Relaxed structures from a DFT study of one Mn atom on free-standing monolayer 1H-TaS2 with one Ta vacancy

They can include metastable forms and reference structures, such as a clean host or a free molecule. Learned potentials proposed many of the starting structures, and made any amorphous part.

A slab (MnS32Ta15, net moment 2 μB), relaxed in rev-vdW-DF2:
48
Lattice="13.3021 0 0 -6.6511 11.52 0 0 0 17" pbc="T T F"
S -3.261 7.629 6.51
S -1.585 10.528 6.512
S 6.703 1.909 6.587
S 3.306 1.978 6.555
S 1.671 4.798 6.61
S 4.995 4.796 6.593
S 8.351 4.76 6.589
S 0.028 7.664 6.639
S 3.332 7.674 6.609
S 6.591 7.668 6.556
S -1.664 4.785 6.669
S -5.001 10.568 6.732
S 1.674 10.568 6.67
S 0.007 1.901 6.775
S 10.066 1.869 6.776
S 5.008 10.565 6.777
Ta 3.507 0.078 8.029
Ta 8.338 8.445 8.029
Ta 5.044 2.874 8.146
Ta 6.682 5.714 8.146
Ta -1.673 8.643 8.131
Ta 6.626 0.029 8.172
Ta 1.609 2.926 8.197
Ta 8.284 2.895 8.194
Ta 0.037 5.738 8.209
Ta 3.318 5.765 8.161
Ta 9.942 5.77 8.171
Ta 1.7 8.617 8.209
Ta 4.922 8.663 8.197
Ta -1.537 2.933 8.274
Ta 3.341 11.386 8.275
S -5.358 10.775 8.803
S 3.325 1.887 9.683
S 5.006 4.79 9.712
S -3.342 7.732 9.704
S -0.029 7.697 9.723
S 6.679 7.696 9.683
S -1.715 10.547 9.702
S 6.646 1.913 9.755
S 9.945 1.939 9.824
S 1.715 4.842 9.769
S 8.319 4.808 9.753
S -1.691 4.888 9.769
S 3.315 7.613 9.77
S 1.572 10.54 9.769
S 0.114 2.313 10.1
S 4.704 10.264 10.1
Mn 11.814 0.858 10.49

A slab (MnS32Ta15, net moment 2 μB), relaxed in rev-vdW-DF2:
48
Lattice="13.3021 0 0 -6.6511 11.52 0 0 0 17" pbc="T T F"
S 6.644 1.912 6.924
S -1.673 4.788 6.943
S 1.666 4.784 6.932
S 4.979 4.805 6.922
S 8.317 4.81 6.924
S -3.344 7.69 6.935
S 3.341 7.685 6.932
S -1.681 10.57 6.935
S 1.669 10.574 6.944
S 0.003 1.8 6.98
S 3.317 1.916 6.951
S 9.973 1.922 6.963
S -0.002 7.681 6.977
S 6.65 7.689 6.951
S -5.098 10.623 6.987
S 5.094 10.618 6.98
Ta 6.641 0.009 8.5
Mn 13.293 0.005 8.5
Ta -1.611 2.829 8.5
Ta 1.629 2.84 8.5
Ta 5.01 2.904 8.5
Ta 8.266 2.908 8.5
Ta 0.012 5.695 8.5
Ta 6.641 5.73 8.5
Ta 3.335 5.755 8.5
Ta 9.964 5.765 8.5
Ta -5.01 8.693 8.5
Ta -1.71 8.667 8.5
Ta 1.726 8.661 8.5
Ta 5.006 8.689 8.5
Ta -3.383 11.513 8.5
Ta 3.396 11.5 8.5
S 0.002 1.8 10.02
S 3.317 1.916 10.05
S 9.973 1.922 10.037
S -0.002 7.681 10.024
S 6.65 7.689 10.049
S -5.098 10.623 10.013
S 5.094 10.618 10.02
S 6.644 1.912 10.076
S -1.673 4.787 10.057
S 1.666 4.784 10.068
S 4.979 4.805 10.078
S 8.317 4.81 10.076
S -3.343 7.69 10.066
S 3.341 7.685 10.069
S -1.681 10.57 10.065
S 1.669 10.575 10.057
